Relaxed surfaces of RuGa2 (Fddd)

Miller indices refer to the conventional cell with roughly a = 8.2 Å, b = 4.7 Å, c = 8.7 Å. A slab's termination, or an adsorbate's site, needn't be the most stable one. Unless it was free, the lattice is the bulk crystal's, which may come from another functional.

A (111) slab (8 Ga and 4 Ru atoms), relaxed in RPBE:
12
Lattice="4.8154 0 0 1.2071 4.8767 0 0 0 21.6244" pbc="T T F"
Ga 1.167 3.374 7.381
Ga 2.663 0.731 7.984
Ru 3.574 3.103 8.46
Ru 4.783 0.158 9.455
Ga 1.206 2.387 9.761
Ga 3.565 4.515 10.592
Ga 3.645 1.872 11.033
Ga 1.188 3.999 11.864
Ru 1.22 1.351 12.169
Ru 3.636 3.283 13.164
Ga 3.34 0.779 13.64
Ga 1.228 3.012 14.243

A (111) slab with C added as an adsorbate (1 C, 16 Ga and 8 Ru atoms), relaxed in RPBE with the first 14 atoms held:
25
Lattice="-3.6083 4.8767 0 -6.0225 -4.8767 0 0 0 21.6244" pbc="T T F"
Ga -4.856 -1.502 6.131
Ga -3.649 3.374 6.131
Ga -6.968 0.731 6.734
Ga -2.153 0.731 6.734
Ru -7.264 -1.773 7.21
Ru -2.449 -1.773 7.21
Ru -6.055 -4.719 8.205
Ru -4.848 0.158 8.205
Ga -4.816 -2.489 8.511
Ga -3.609 2.387 8.511
Ga -7.273 -0.362 9.342
Ga -2.457 -0.362 9.342
Ga -7.193 -3.005 9.783
Ga -5.986 1.872 9.783
Ga -3.654 4.011 10.628
Ga -4.742 -0.907 10.759
Ru -4.882 -3.486 11.008
Ru -3.55 1.334 10.954
Ru -7.133 -1.606 11.88
Ru -2.367 -1.633 11.905
Ga -6.195 0.749 12.324
Ga -1.647 0.648 12.641
C -6.037 -3.004 12.665
Ga -3.578 2.936 12.991
Ga -4.34 -2.093 13.42

A (111) slab with C added as an adsorbate (1 C, 16 Ga and 8 Ru atoms), relaxed in RPBE with the first 14 atoms held:
25
Lattice="-3.6083 4.8767 0 -6.0225 -4.8767 0 0 0 21.6244" pbc="T T F"
Ga -4.856 -1.502 6.131
Ga -3.649 3.374 6.131
Ga -6.968 0.731 6.734
Ga -2.153 0.731 6.734
Ru -7.264 -1.773 7.21
Ru -2.449 -1.773 7.21
Ru -6.055 -4.719 8.205
Ru -4.848 0.158 8.205
Ga -4.816 -2.489 8.511
Ga -3.609 2.387 8.511
Ga -7.273 -0.362 9.342
Ga -2.457 -0.362 9.342
Ga -7.193 -3.005 9.783
Ga -5.986 1.872 9.783
Ga -4.999 -0.939 10.554
Ga -3.564 3.952 10.628
Ru -4.787 -3.501 10.995
Ru -3.6 1.126 11.154
Ru -7.25 -1.586 11.923
Ru -2.245 -1.472 11.969
Ga -6.368 0.847 12.447
Ga -1.085 0.837 12.426
C -3.562 -0.223 12.544
Ga -4.963 -1.808 13.078
Ga -3.481 3.057 13.117

A (111) slab with O added as an adsorbate (16 Ga, 1 O and 8 Ru atoms), relaxed in RPBE with the first 14 atoms held:
25
Lattice="-3.6083 4.8767 0 -6.0225 -4.8767 0 0 0 21.6244" pbc="T T F"
Ga -4.856 -1.502 6.131
Ga -3.649 3.374 6.131
Ga -6.968 0.731 6.734
Ga -2.153 0.731 6.734
Ru -7.264 -1.773 7.21
Ru -2.449 -1.773 7.21
Ru -6.055 -4.719 8.205
Ru -4.848 0.158 8.205
Ga -4.816 -2.489 8.511
Ga -3.609 2.387 8.511
Ga -7.273 -0.362 9.342
Ga -2.457 -0.362 9.342
Ga -7.193 -3.005 9.783
Ga -5.986 1.872 9.783
Ga -4.782 -0.874 10.625
Ga -3.648 3.98 10.597
Ru -4.803 -3.557 10.934
Ru -3.597 1.394 11.033
Ru -7.101 -1.556 11.881
Ru -2.472 -1.593 11.859
Ga -6.177 0.8 12.362
Ga -1.303 0.853 12.393
Ga -4.79 -1.893 13.004
Ga -3.268 3.135 13.076
O -1.216 -0.713 13.514

A (111) slab with O added as an adsorbate (16 Ga, 1 O and 8 Ru atoms), relaxed in RPBE with the first 14 atoms held:
25
Lattice="-3.6083 4.8767 0 -6.0225 -4.8767 0 0 0 21.6244" pbc="T T F"
Ga -4.856 -1.502 6.131
Ga -3.649 3.374 6.131
Ga -6.968 0.731 6.734
Ga -2.153 0.731 6.734
Ru -7.264 -1.773 7.21
Ru -2.449 -1.773 7.21
Ru -6.055 -4.719 8.205
Ru -4.848 0.158 8.205
Ga -4.816 -2.489 8.511
Ga -3.609 2.387 8.511
Ga -7.273 -0.362 9.342
Ga -2.457 -0.362 9.342
Ga -7.193 -3.005 9.783
Ga -5.986 1.872 9.783
Ga -4.871 -0.852 10.614
Ru -3.594 1.366 10.831
Ga -3.633 4.025 10.794
Ru -4.774 -3.495 10.891
Ru -7.181 -1.569 11.843
Ru -2.436 -1.587 11.953
Ga -6.382 0.775 12.397
Ga -1.839 0.824 12.648
Ga -4.829 -1.884 12.975
Ga -3.998 2.622 13.144
O -2.337 2.263 13.895

A (111) slab with O added as an adsorbate (16 Ga, 1 O and 8 Ru atoms), relaxed in RPBE with the first 14 atoms held:
25
Lattice="-3.6083 4.8767 0 -6.0225 -4.8767 0 0 0 21.6244" pbc="T T F"
Ga -4.856 -1.502 6.131
Ga -3.649 3.374 6.131
Ga -6.968 0.731 6.734
Ga -2.153 0.731 6.734
Ru -7.264 -1.773 7.21
Ru -2.449 -1.773 7.21
Ru -6.055 -4.719 8.205
Ru -4.848 0.158 8.205
Ga -4.816 -2.489 8.511
Ga -3.609 2.387 8.511
Ga -7.273 -0.362 9.342
Ga -2.457 -0.362 9.342
Ga -7.193 -3.005 9.783
Ga -5.986 1.872 9.783
Ga -3.631 3.999 10.625
Ga -4.82 -0.919 10.653
Ru -4.781 -3.526 10.941
Ru -3.629 1.361 10.916
Ru -7.269 -1.614 11.9
Ru -2.33 -1.619 11.99
Ga -6.304 0.722 12.336
Ga -1.459 0.769 12.355
Ga -3.555 3.001 13.028
Ga -5.113 -2.08 13.102
O -3.529 -1.328 13.634

A (111) slab (16 Ga and 8 Ru atoms), relaxed in RPBE with the first 14 atoms held:
24
Lattice="-3.6083 4.8767 0 -6.0225 -4.8767 0 0 0 21.6244" pbc="T T F"
Ga -4.856 -1.502 6.131
Ga -3.649 3.374 6.131
Ga -6.968 0.731 6.734
Ga -2.153 0.731 6.734
Ru -7.264 -1.773 7.21
Ru -2.449 -1.773 7.21
Ru -6.055 -4.719 8.205
Ru -4.848 0.158 8.205
Ga -4.816 -2.489 8.511
Ga -3.609 2.387 8.511
Ga -7.273 -0.362 9.342
Ga -2.457 -0.362 9.342
Ga -7.193 -3.005 9.783
Ga -5.986 1.872 9.783
Ga -4.835 -0.87 10.617
Ga -3.636 4.007 10.616
Ru -4.797 -3.523 10.921
Ru -3.592 1.358 10.921
Ru -7.197 -1.59 11.913
Ru -2.385 -1.589 11.911
Ga -6.3 0.786 12.4
Ga -1.492 0.784 12.402
Ga -4.794 -1.859 12.996
Ga -3.578 3.026 12.997
